Relaxed structures from a DFT study of atomic Br adsorbed on bare cubic TaN(100), distorted

They can include metastable forms and reference structures, such as a clean host or a free molecule. Learned potentials proposed many of the starting structures, and made any amorphous part.

A slab (BrN48Ta48), relaxed in r2SCAN+rVV10 with the first 32 atoms held:
97
Lattice="12.4087 0 0 0 12.4087 0 0 0 22" pbc="T T F"
N 0 0 5
N 3.102 0 5
N 6.204 0 5
N 9.306 0 5
Ta 1.551 1.551 5
Ta 4.653 1.551 5
Ta 7.755 1.551 5
Ta 10.858 1.551 5
N 0 3.102 5
N 3.102 3.102 5
N 6.204 3.102 5
N 9.306 3.102 5
Ta 1.551 4.653 5
Ta 4.653 4.653 5
Ta 7.755 4.653 5
Ta 10.858 4.653 5
N 0 6.204 5
N 3.102 6.204 5
N 6.204 6.204 5
N 9.306 6.204 5
Ta 1.551 7.755 5
Ta 4.653 7.755 5
Ta 7.755 7.755 5
Ta 10.858 7.755 5
N 0 9.306 5
N 3.102 9.306 5
N 6.204 9.306 5
N 9.306 9.306 5
Ta 1.551 10.858 5
Ta 4.653 10.858 5
Ta 7.755 10.858 5
Ta 10.858 10.858 5
N 4.601 1.372 7.101
N 10.841 1.385 7.149
N 7.77 1.711 7.135
N 1.605 1.752 7.104
Ta 9.453 3.117 7.112
N 1.596 4.48 7.108
N 7.76 4.483 7.128
N 10.862 4.831 7.134
N 4.652 4.865 7.105
Ta 9.161 6.194 7.116
N 4.65 7.554 7.106
N 10.846 7.597 7.137
N 1.599 7.94 7.106
N 7.776 7.933 7.134
Ta 3.312 9.296 7.145
Ta 9.457 9.328 7.115
N 1.599 10.674 7.103
N 4.598 11.043 7.104
N 10.867 11.037 7.142
Ta 9.165 12.392 7.117
Ta 0.147 0.01 7.194
Ta 2.881 0.008 7.159
Ta 3.316 3.124 7.154
Ta 6.065 3.112 7.211
Ta 12.325 3.104 7.228
Ta 0.152 6.212 7.192
Ta 2.904 6.21 7.153
Ta 6.061 9.308 7.212
Ta 12.325 9.31 7.23
N 7.755 10.684 7.152
Ta 6.289 12.403 7.228
Ta 6.357 6.191 7.283
Ta 7.634 1.422 9.24
Ta 4.773 1.457 9.219
Ta 1.444 1.637 9.224
Ta 10.995 1.663 9.245
Ta 10.982 4.537 9.238
Ta 1.429 4.579 9.222
Ta 4.74 4.631 9.204
Ta 7.663 7.645 9.225
Ta 1.43 7.834 9.22
Ta 4.724 7.787 9.201
Ta 10.985 7.871 9.237
Ta 10.986 10.749 9.24
Ta 1.443 10.777 9.223
Ta 4.776 10.926 9.224
Ta 7.634 10.962 9.25
N 9.331 3.083 9.316
N 3.061 6.206 9.338
N 9.345 6.227 9.297
N 3.14 3.091 9.394
Ta 7.677 4.757 9.377
N 3.137 9.321 9.401
N 9.321 9.312 9.353
N 3.072 12.407 9.359
N 9.305 12.404 9.35
N 12.387 0.002 9.543
N 6.236 3.073 9.506
N 12.385 6.208 9.535
N 6.083 6.232 9.641
N 6.249 9.307 9.578
N 0.027 3.101 9.918
N 0.024 9.313 9.913
N 6.179 12.401 9.917
Br 7.941 4.771 11.932

A slab (BrN48Ta48), relaxed in r2SCAN+rVV10 with the first 32 atoms held:
97
Lattice="12.4087 0 0 0 12.4087 0 0 0 22" pbc="T T F"
N 0 0 5
N 3.102 0 5
N 6.204 0 5
N 9.306 0 5
Ta 1.551 1.551 5
Ta 4.653 1.551 5
Ta 7.755 1.551 5
Ta 10.858 1.551 5
N 0 3.102 5
N 3.102 3.102 5
N 6.204 3.102 5
N 9.306 3.102 5
Ta 1.551 4.653 5
Ta 4.653 4.653 5
Ta 7.755 4.653 5
Ta 10.858 4.653 5
N 0 6.204 5
N 3.102 6.204 5
N 6.204 6.204 5
N 9.306 6.204 5
Ta 1.551 7.755 5
Ta 4.653 7.755 5
Ta 7.755 7.755 5
Ta 10.858 7.755 5
N 0 9.306 5
N 3.102 9.306 5
N 6.204 9.306 5
N 9.306 9.306 5
Ta 1.551 10.858 5
Ta 4.653 10.858 5
Ta 7.755 10.858 5
Ta 10.858 10.858 5
Ta 2.959 0.002 7.126
N 4.651 1.382 7.149
N 10.815 1.36 7.106
N 1.569 1.728 7.149
N 7.821 1.734 7.106
Ta 3.261 3.102 7.119
N 1.568 4.476 7.149
N 7.821 4.469 7.105
N 4.652 4.822 7.149
N 10.815 4.844 7.106
Ta 2.959 6.202 7.126
N 4.643 7.575 7.128
N 10.82 7.58 7.109
N 1.556 7.921 7.117
N 7.745 7.96 7.093
Ta 3.256 9.306 7.097
N 1.554 10.692 7.116
N 7.745 10.652 7.093
N 4.644 11.037 7.128
N 10.82 11.033 7.108
Ta 0.091 0.005 7.226
Ta 6.127 3.102 7.222
Ta 9.538 3.102 7.157
Ta 12.278 3.102 7.187
Ta 0.091 6.199 7.224
Ta 6.343 6.208 7.23
Ta 9.111 6.222 7.152
Ta 9.493 9.307 7.151
Ta 12.259 9.306 7.188
Ta 6.343 12.405 7.23
Ta 9.111 12.39 7.153
Ta 6.022 9.306 7.286
Ta 1.421 1.447 9.246
Ta 10.968 1.461 9.226
Ta 7.644 1.625 9.224
Ta 7.644 4.579 9.224
Ta 10.968 4.742 9.226
Ta 1.42 4.757 9.246
Ta 1.436 7.638 9.223
Ta 7.733 7.668 9.191
Ta 10.987 7.678 9.219
N 3.014 9.306 9.229
Ta 7.733 10.944 9.192
Ta 10.987 10.934 9.218
Ta 1.436 10.975 9.223
Ta 4.781 1.662 9.25
N 3.113 3.102 9.35
Ta 4.782 4.543 9.25
Ta 4.744 7.934 9.337
N 9.374 9.306 9.336
Ta 4.745 10.681 9.337
N 3.082 0.007 9.357
N 9.29 0.031 9.435
N 9.338 3.102 9.351
N 3.082 6.198 9.356
N 9.29 6.173 9.435
N 0.02 3.102 9.547
N 0.02 9.306 9.523
N 6.435 9.306 9.501
N 6.164 6.216 9.567
N 6.165 12.397 9.567
N 12.398 0.003 9.918
N 6.24 3.102 9.91
N 12.398 6.2 9.918
Br 4.572 9.309 11.782

A slab (BrN48Ta48), relaxed in rev-vdW-DF2 with the first 32 atoms held:
97
Lattice="12.4534 0 0 0 12.4534 0 0 0 22.0792" pbc="T T F"
N 0 0 5.018
N 3.113 0 5.018
N 6.226 0 5.018
N 9.339 0 5.018
Ta 1.557 1.557 5.018
Ta 4.67 1.557 5.018
Ta 7.783 1.557 5.018
Ta 10.897 1.557 5.018
N 0 3.113 5.018
N 3.113 3.113 5.018
N 6.226 3.113 5.018
N 9.339 3.113 5.018
Ta 1.557 4.67 5.018
Ta 4.67 4.67 5.018
Ta 7.783 4.67 5.018
Ta 10.897 4.67 5.018
N 0 6.226 5.018
N 3.113 6.226 5.018
N 6.226 6.226 5.018
N 9.339 6.226 5.018
Ta 1.557 7.783 5.018
Ta 4.67 7.783 5.018
Ta 7.783 7.783 5.018
Ta 10.897 7.783 5.018
N 0 9.339 5.018
N 3.113 9.339 5.018
N 6.226 9.339 5.018
N 9.339 9.339 5.018
Ta 1.557 10.897 5.018
Ta 4.67 10.897 5.018
Ta 7.783 10.897 5.018
Ta 10.897 10.897 5.018
N 4.65 1.38 7.148
N 7.78 4.506 7.137
N 4.66 4.861 7.149
N 1.582 7.963 7.149
N 1.575 10.726 7.149
Ta 0.125 0.009 7.241
Ta 2.932 0.008 7.178
N 10.878 1.394 7.171
N 1.579 1.744 7.151
N 7.793 1.724 7.155
Ta 3.288 3.118 7.178
Ta 9.481 3.128 7.16
N 1.576 4.495 7.153
N 10.893 4.845 7.155
Ta 0.129 6.23 7.24
Ta 2.935 6.228 7.172
Ta 9.183 6.215 7.162
N 4.654 7.604 7.152
N 10.883 7.619 7.161
N 7.8 7.955 7.159
Ta 3.287 9.346 7.168
Ta 9.491 9.35 7.163
N 7.788 10.725 7.168
N 4.647 11.081 7.156
N 10.897 11.071 7.162
Ta 9.194 12.446 7.16
Ta 6.102 3.129 7.252
Ta 12.347 3.116 7.259
Ta 6.363 6.216 7.28
Ta 6.098 9.341 7.25
Ta 12.35 9.342 7.257
Ta 6.335 12.451 7.262
Ta 4.743 1.537 9.261
Ta 7.693 1.466 9.266
Ta 1.479 1.571 9.264
Ta 11 1.628 9.277
Ta 4.738 4.637 9.257
Ta 10.99 4.59 9.267
Ta 1.469 4.659 9.264
Ta 7.698 7.722 9.262
Ta 1.466 7.801 9.261
Ta 4.735 7.823 9.257
Ta 10.99 7.863 9.269
Ta 10.989 10.828 9.271
Ta 1.475 10.884 9.265
Ta 4.751 10.892 9.269
Ta 7.694 10.955 9.275
N 3.136 3.107 9.449
N 9.352 3.093 9.377
Ta 7.717 4.738 9.408
N 3.077 6.23 9.412
N 9.37 6.252 9.356
N 3.132 9.346 9.449
N 9.342 9.344 9.422
N 9.343 12.448 9.414
N 3.085 12.45 9.435
N 12.43 0 9.631
N 6.248 3.085 9.57
N 6.135 6.248 9.621
N 12.424 6.229 9.618
N 6.259 9.341 9.654
N 6.182 12.444 9.743
N 0.041 3.111 9.767
N 0.036 9.348 9.77
Br 7.947 4.782 11.968

A slab (BrN48Ta48), relaxed in vdW-DF2 with the first 32 atoms held:
97
Lattice="12.7711 0 0 0 12.7711 0 0 0 22.6424" pbc="T T F"
N 0 0 5.146
N 3.193 0 5.146
N 6.385 0 5.146
N 9.578 0 5.146
Ta 1.596 1.596 5.146
Ta 4.789 1.596 5.146
Ta 7.981 1.596 5.146
Ta 11.175 1.596 5.146
N 0 3.193 5.146
N 3.193 3.193 5.146
N 6.385 3.193 5.146
N 9.578 3.193 5.146
Ta 1.596 4.789 5.146
Ta 4.789 4.789 5.146
Ta 7.981 4.789 5.146
Ta 11.175 4.789 5.146
N 0 6.385 5.146
N 3.193 6.385 5.146
N 6.385 6.385 5.146
N 9.578 6.385 5.146
Ta 1.596 7.981 5.146
Ta 4.789 7.981 5.146
Ta 7.981 7.981 5.146
Ta 11.175 7.981 5.146
N 0 9.578 5.146
N 3.193 9.578 5.146
N 6.385 9.578 5.146
N 9.578 9.578 5.146
Ta 1.596 11.175 5.146
Ta 4.789 11.175 5.146
Ta 7.981 11.175 5.146
Ta 11.175 11.175 5.146
N 4.731 1.39 7.322
N 8.031 1.696 7.344
N 1.671 1.802 7.322
Ta 9.621 3.366 7.341
N 1.655 4.627 7.336
N 7.854 4.674 7.315
N 4.766 4.971 7.346
N 4.757 7.766 7.32
N 1.67 8.188 7.327
Ta 9.65 9.704 7.332
N 1.658 11.008 7.336
N 4.745 11.338 7.329
Ta 9.516 12.643 7.33
Ta 0.189 0.034 7.406
Ta 2.957 0.016 7.374
N 11.124 1.519 7.356
Ta 3.443 3.191 7.373
Ta 6.196 3.169 7.4
N 11.293 4.933 7.379
Ta 9.521 6.233 7.351
Ta 0.197 6.42 7.399
Ta 2.968 6.401 7.376
N 11.137 7.887 7.351
N 8.034 8.063 7.354
Ta 6.212 9.541 7.423
Ta 3.442 9.559 7.369
N 7.899 11.014 7.399
N 11.268 11.33 7.389
Ta 12.743 3.2 7.514
Ta 12.733 9.592 7.511
Ta 6.438 12.753 7.509
Ta 6.463 6.366 7.568
Ta 7.835 1.438 9.538
Ta 4.94 1.455 9.545
Ta 11.315 1.756 9.539
Ta 7.883 7.84 9.542
Ta 4.917 7.925 9.541
Ta 11.325 8.121 9.539
N 9.544 0.004 9.598
Ta 1.448 1.717 9.55
N 3.212 3.189 9.588
N 9.616 3.195 9.576
Ta 1.464 4.676 9.553
Ta 11.344 4.653 9.574
Ta 4.958 4.874 9.552
N 3.198 6.38 9.575
N 9.62 6.428 9.579
Ta 1.45 8.11 9.55
N 3.216 9.582 9.607
N 9.62 9.581 9.605
Ta 11.332 11.023 9.577
Ta 1.463 11.067 9.554
Ta 4.941 11.282 9.553
Ta 7.838 11.32 9.584
N 3.188 12.762 9.592
N 6.415 3.175 9.736
Ta 7.929 4.909 9.742
N 12.735 0.012 9.783
N 12.763 6.396 9.785
N 6.44 9.571 9.81
N 6.316 6.437 10.156
N 0.032 3.191 10.301
N 0.028 9.581 10.3
N 6.371 12.767 10.308
Br 8.262 4.766 12.332

A slab (BrN48Ta48), relaxed in RPBE with the first 32 atoms held:
97
Lattice="12.5552 0 0 0 12.5552 0 0 0 22.2596" pbc="T T F"
N 0 0 5.059
N 3.139 0 5.059
N 6.277 0 5.059
N 9.416 0 5.059
Ta 1.569 1.569 5.059
Ta 4.708 1.569 5.059
Ta 7.846 1.569 5.059
Ta 10.986 1.569 5.059
N 0 3.139 5.059
N 3.139 3.139 5.059
N 6.277 3.139 5.059
N 9.416 3.139 5.059
Ta 1.569 4.708 5.059
Ta 4.708 4.708 5.059
Ta 7.846 4.708 5.059
Ta 10.986 4.708 5.059
N 0 6.277 5.059
N 3.139 6.277 5.059
N 6.277 6.277 5.059
N 9.416 6.277 5.059
Ta 1.569 7.846 5.059
Ta 4.708 7.846 5.059
Ta 7.846 7.846 5.059
Ta 10.986 7.846 5.059
N 0 9.416 5.059
N 3.139 9.416 5.059
N 6.277 9.416 5.059
N 9.416 9.416 5.059
Ta 1.569 10.986 5.059
Ta 4.708 10.986 5.059
Ta 7.846 10.986 5.059
Ta 10.986 10.986 5.059
Ta 2.93 0.008 7.249
N 4.663 1.392 7.191
N 10.963 1.403 7.232
N 7.866 1.731 7.217
N 1.617 1.764 7.194
Ta 3.337 3.155 7.244
Ta 9.557 3.157 7.207
N 1.607 4.538 7.198
N 7.849 4.54 7.211
N 4.707 4.912 7.195
N 10.987 4.887 7.216
Ta 2.952 6.281 7.241
Ta 9.269 6.264 7.214
N 4.7 7.656 7.196
N 10.97 7.685 7.22
N 1.613 8.026 7.196
N 7.868 8.023 7.214
Ta 3.333 9.414 7.235
Ta 9.564 9.433 7.21
N 1.607 10.81 7.192
N 7.851 10.811 7.233
N 4.66 11.172 7.195
N 10.991 11.164 7.224
Ta 9.277 12.538 7.21
Ta 0.133 0.011 7.279
Ta 12.473 3.141 7.29
Ta 6.153 3.151 7.296
Ta 0.139 6.285 7.277
Ta 6.423 6.263 7.347
Ta 6.145 9.419 7.291
Ta 12.472 9.418 7.294
Ta 6.362 12.549 7.291
Ta 7.726 1.44 9.337
Ta 4.816 1.486 9.324
Ta 1.472 1.65 9.332
Ta 11.125 1.679 9.346
Ta 1.458 4.639 9.33
Ta 11.114 4.595 9.336
Ta 4.787 4.687 9.312
Ta 7.756 7.756 9.324
Ta 1.458 7.922 9.328
Ta 4.779 7.877 9.311
Ta 11.113 7.96 9.339
Ta 1.469 10.911 9.332
Ta 11.111 10.881 9.342
Ta 4.816 11.04 9.332
Ta 7.726 11.081 9.349
N 9.451 3.12 9.443
N 9.448 6.303 9.428
N 3.179 3.13 9.531
Ta 7.769 4.807 9.504
N 3.096 6.28 9.473
N 3.176 9.427 9.537
N 9.434 9.421 9.487
N 9.406 12.548 9.48
N 3.106 12.554 9.497
N 6.3 3.107 9.625
N 12.541 0.001 9.666
N 6.17 6.308 9.738
N 12.541 6.282 9.658
N 6.312 9.418 9.709
N 0.032 3.138 10.009
N 0.026 9.424 10.004
N 6.245 12.544 9.992
Br 7.984 4.821 12.102
